Relaxed structures: BiScO3/AgNbO3 on AgNbO3(001)

Each layer is strained to the substrate's lattice, and an alloy is one ordered cell. In a superlattice, the layers' middles were held while the interfaces relaxed.

A superlattice of the two layers (Ag11Bi13Nb11O72Sc13), relaxed in r2SCAN:
120
Lattice="5.555 0 0 0 5.555 0 0 0 48.4051" pbc="T T T"
Sc 2.789 2.795 0.011
Nb 5.52 0.005 0.086
O 4.59 3.816 0.118
O 3.885 0.976 0.155
O 0.39 0.089 1.941
Ag 0.068 2.733 1.926
Ag 2.829 5.438 1.944
O 2.423 2.908 2.027
O 3.986 1.18 3.675
O 4.424 3.98 3.701
Nb 2.967 2.766 3.868
Nb 0.179 0.04 4.017
O 1.188 1.624 4.165
O 1.625 4.41 4.189
Ag 2.814 0.05 5.929
O 3.084 2.728 5.904
Ag 0.03 2.855 5.91
O 5.233 5.513 5.899
O 1.193 1.581 7.648
O 1.585 4.359 7.648
Nb 0 0 7.866
Nb 2.777 2.777 7.866
O 3.97 1.196 8.083
O 4.362 3.974 8.083
O 0.306 0.053 9.832
Ag 5.553 2.732 9.832
O 2.471 2.831 9.832
Ag 2.779 5.509 9.832
O 3.97 1.196 11.581
O 4.362 3.974 11.581
Nb 0 0 11.799
Nb 2.777 2.777 11.799
O 1.193 1.581 12.016
O 1.585 4.359 12.016
Ag 2.776 0.046 13.765
O 3.084 2.724 13.765
Ag 0.002 2.823 13.765
O 5.249 5.502 13.765
O 1.18 1.578 15.48
O 1.586 4.352 15.518
Nb 5.528 0.157 15.741
Nb 2.805 2.928 15.722
O 3.942 1.17 15.943
O 4.372 3.948 15.972
Ag 2.708 0.039 17.678
O 0.316 0.07 17.694
O 2.43 2.746 17.688
Ag 0.055 2.784 17.695
O 4.356 3.954 19.327
O 3.931 1.146 19.456
Nb 2.804 2.946 19.628
Nb 5.5 0.134 19.684
O 1.583 4.342 19.896
O 1.21 1.52 20.003
O 3.19 2.695 21.57
O 5.157 5.342 21.582
Ag 0.003 2.949 21.787
Bi 2.688 0.394 21.902
O 1.207 1.603 23.167
O 1.837 4.591 23.484
Sc 2.781 2.836 23.67
Sc 0.015 5.517 23.676
O 3.805 1.034 23.883
O 4.472 3.879 24.29
Bi 2.775 5.307 25.673
O 0.581 0.146 25.754
Bi 5.496 2.598 25.829
O 2.18 2.989 25.765
O 3.869 1.108 27.332
O 4.551 3.831 27.39
Sc 5.551 0.023 27.808
Sc 2.798 2.776 27.831
O 1.054 1.737 28.256
O 1.761 4.517 28.258
Bi 2.721 0.2 29.872
O 3.395 2.642 29.878
Bi 0.059 2.994 29.87
O 4.945 5.404 29.87
O 1.041 1.718 31.469
O 1.736 4.496 31.469
Sc 0 0 31.929
Sc 2.777 2.777 31.929
O 3.819 1.059 32.389
O 4.514 3.837 32.389
O 0.613 0.152 33.988
Bi 5.498 2.573 33.988
O 2.164 2.929 33.988
Bi 2.835 5.35 33.988
O 3.819 1.059 35.588
O 4.514 3.837 35.588
Sc 0 0 36.048
Sc 2.777 2.777 36.048
O 1.041 1.718 36.508
O 1.736 4.496 36.508
Bi 2.72 0.205 38.107
O 3.391 2.626 38.107
Bi 0.057 2.982 38.107
O 4.942 5.403 38.107
O 1.042 1.713 39.697
O 1.733 4.491 39.698
Sc 2.778 2.774 40.161
Sc 5.551 5.553 40.159
O 3.812 1.051 40.623
O 4.517 3.829 40.626
O 0.611 0.144 42.209
Bi 5.499 2.572 42.226
O 2.164 2.921 42.211
Bi 2.825 5.347 42.229
O 3.815 1.035 43.838
O 4.546 3.8 43.867
Sc 0.017 0.002 44.267
Sc 2.759 2.77 44.272
O 1.083 1.676 44.734
O 1.739 4.489 44.695
Bi 2.705 0.231 46.304
O 3.333 2.605 46.315
Bi 5.543 3.035 46.337
O 5.003 5.365 46.331
O 1.11 1.51 47.884
O 1.583 4.396 47.858
